Relaxed structures: Fm-3m Pd(111) on P63/mmc MnTe(0001)

9 cells of Pd(111) on 4 of MnTe(0001), with [1-10] along [11-20]; the film is strained by −0.5% and −0.5% in the plane and +0.7% along its normal. The learned potential PET-MAD placed the film on the substrate, for up to three pairs of terminations. DFT then relaxed up to 6 Å on each side of the interface, with the rest of the substrate held and the rest of the film rigid, and the same atoms of each slab alone.

The interface (Mn28Pd54Te28), relaxed in r2SCAN+rVV10:
110
Lattice="-8.2253 0 0 4.1127 -7.1233 0 0 0 50.4" pbc="T T F"
Te -2.343 -6.098 7.304
Te -4.399 -2.536 7.304
Mn -2.469 -3.793 8.851
Mn -4.526 -0.231 8.851
Mn -3.897 -6.995 9.301
Mn -5.954 -3.433 9.301
Te 0.024 -4.733 10.507
Te -2.032 -1.171 10.507
Te -4.117 -4.749 11.029
Te -6.174 -1.188 11.029
Mn 0.094 -7.059 12.446
Mn -1.962 -3.497 12.446
Mn 1.962 -3.613 12.578
Mn -0.094 -0.051 12.578
Te -2.056 -5.936 14.251
Te 2.056 -5.936 14.251
Te -4.113 -2.374 14.251
Te 0 -2.374 14.251
Mn -2.056 -3.562 15.894
Mn 2.056 -3.562 15.894
Mn -4.113 0 15.894
Mn 0 0 15.894
Te -4.113 -4.749 17.537
Te 0 -4.749 17.537
Te -6.169 -1.187 17.537
Te -2.056 -1.187 17.537
Mn -2.056 -3.562 19.18
Mn 2.056 -3.562 19.18
Mn -4.113 0 19.18
Mn 0 0 19.18
Te -2.056 -5.936 20.822
Te 2.056 -5.936 20.822
Te -4.113 -2.374 20.822
Te 0 -2.374 20.822
Mn -2.056 -3.562 22.465
Mn 2.056 -3.562 22.465
Mn -4.113 0 22.465
Mn 0 0 22.465
Te -4.113 -4.749 24.108
Te 0 -4.749 24.108
Te -6.169 -1.187 24.108
Te -2.056 -1.187 24.108
Mn -4.099 -7.117 25.837
Mn -6.099 -3.52 25.843
Mn -2.131 -3.55 25.773
Mn -4.135 -0.072 25.777
Te -1.967 -5.892 27.333
Te 1.924 -6.019 27.438
Te -0.139 -2.458 27.433
Te -4.083 -2.364 27.459
Mn -0.033 -6.641 29.449
Mn -1.653 -3.819 29.447
Mn 1.527 -3.862 29.458
Mn -1.315 -0.752 29.51
Te -4.169 -5.037 29.878
Te -6.481 -1.064 29.865
Pd -0.005 -4.746 31.378
Pd 1.394 -7.118 31.603
Pd -4.102 -2.364 31.634
Pd -1.354 -2.339 31.608
Pd -4.085 -7.08 31.702
Pd -1.272 -7.072 31.869
Pd -2.643 -4.668 31.876
Pd 2.643 -4.725 31.93
Pd 1.339 -2.444 31.921
Pd 0.068 -6.273 34.02
Pd -1.297 -3.912 34.032
Pd -2.712 -1.556 33.981
Pd -2.695 -6.3 34.105
Pd 2.785 -6.328 34.078
Pd -4.072 -3.917 34.094
Pd 1.384 -3.936 34.133
Pd -5.428 -1.561 34.094
Pd 0.017 -1.532 34.071
Pd -1.31 -5.504 36.332
Pd -2.688 -3.13 36.322
Pd -4.056 -0.759 36.321
Pd -1.33 -0.765 36.325
Pd -4.064 -5.51 36.352
Pd 1.42 -5.516 36.357
Pd -5.43 -3.134 36.359
Pd 0.042 -3.131 36.358
Pd -6.804 -0.764 36.35
Pd -4.082 -7.079 38.6
Pd -1.341 -7.079 38.6
Pd 1.401 -7.079 38.6
Pd -5.453 -4.705 38.6
Pd -2.712 -4.705 38.6
Pd 0.03 -4.705 38.6
Pd -6.824 -2.33 38.6
Pd -4.082 -2.33 38.6
Pd -1.341 -2.33 38.6
Pd -2.71 -6.29 40.84
Pd 0.031 -6.29 40.84
Pd 2.773 -6.29 40.84
Pd -4.081 -3.916 40.84
Pd -1.339 -3.916 40.84
Pd 1.402 -3.916 40.84
Pd -5.452 -1.542 40.84
Pd -2.71 -1.542 40.84
Pd 0.031 -1.542 40.84
Pd -4.08 -5.497 43.108
Pd -1.338 -5.497 43.108
Pd 1.404 -5.497 43.108
Pd -5.451 -3.122 43.108
Pd -2.709 -3.122 43.108
Pd 0.033 -3.122 43.108
Pd -6.822 -0.748 43.108
Pd -4.08 -0.748 43.108
Pd -1.338 -0.748 43.108

The strained slab of Fm-3m Pd(111) alone (Pd54), relaxed in r2SCAN+rVV10:
54
Lattice="-8.2253 0 0 4.1127 -7.1233 0 0 0 25.6" pbc="T T F"
Pd -4.061 -7.083 7.178
Pd -1.319 -7.084 7.175
Pd 1.421 -7.085 7.175
Pd -5.432 -4.708 7.176
Pd -2.69 -4.71 7.176
Pd 0.052 -4.71 7.175
Pd -6.803 -2.335 7.176
Pd -4.06 -2.336 7.174
Pd -1.319 -2.335 7.175
Pd -2.692 -6.294 9.444
Pd 0.05 -6.293 9.442
Pd 2.792 -6.295 9.443
Pd -4.064 -3.919 9.443
Pd -1.321 -3.918 9.443
Pd 1.421 -3.919 9.443
Pd -5.434 -1.545 9.443
Pd -2.693 -1.545 9.443
Pd 0.049 -1.545 9.444
Pd -4.064 -5.502 11.68
Pd -1.322 -5.501 11.68
Pd 1.42 -5.502 11.68
Pd -5.435 -3.127 11.68
Pd -2.693 -3.127 11.68
Pd 0.049 -3.127 11.68
Pd -6.805 -0.752 11.68
Pd -4.065 -0.752 11.68
Pd -1.323 -0.753 11.681
Pd -4.063 -7.084 13.918
Pd -1.321 -7.084 13.918
Pd 1.421 -7.084 13.918
Pd -5.434 -4.71 13.918
Pd -2.692 -4.71 13.918
Pd 0.05 -4.71 13.918
Pd -6.804 -2.335 13.918
Pd -4.063 -2.335 13.918
Pd -1.321 -2.335 13.918
Pd -2.691 -6.296 16.158
Pd 0.051 -6.296 16.158
Pd 2.793 -6.296 16.158
Pd -4.062 -3.921 16.158
Pd -1.32 -3.921 16.158
Pd 1.422 -3.921 16.158
Pd -5.432 -1.547 16.158
Pd -2.691 -1.547 16.158
Pd 0.051 -1.547 16.158
Pd -4.06 -5.502 18.426
Pd -1.318 -5.502 18.426
Pd 1.424 -5.502 18.426
Pd -5.431 -3.127 18.426
Pd -2.689 -3.127 18.426
Pd 0.053 -3.127 18.426
Pd -6.802 -0.753 18.426
Pd -4.06 -0.753 18.426
Pd -1.318 -0.753 18.426
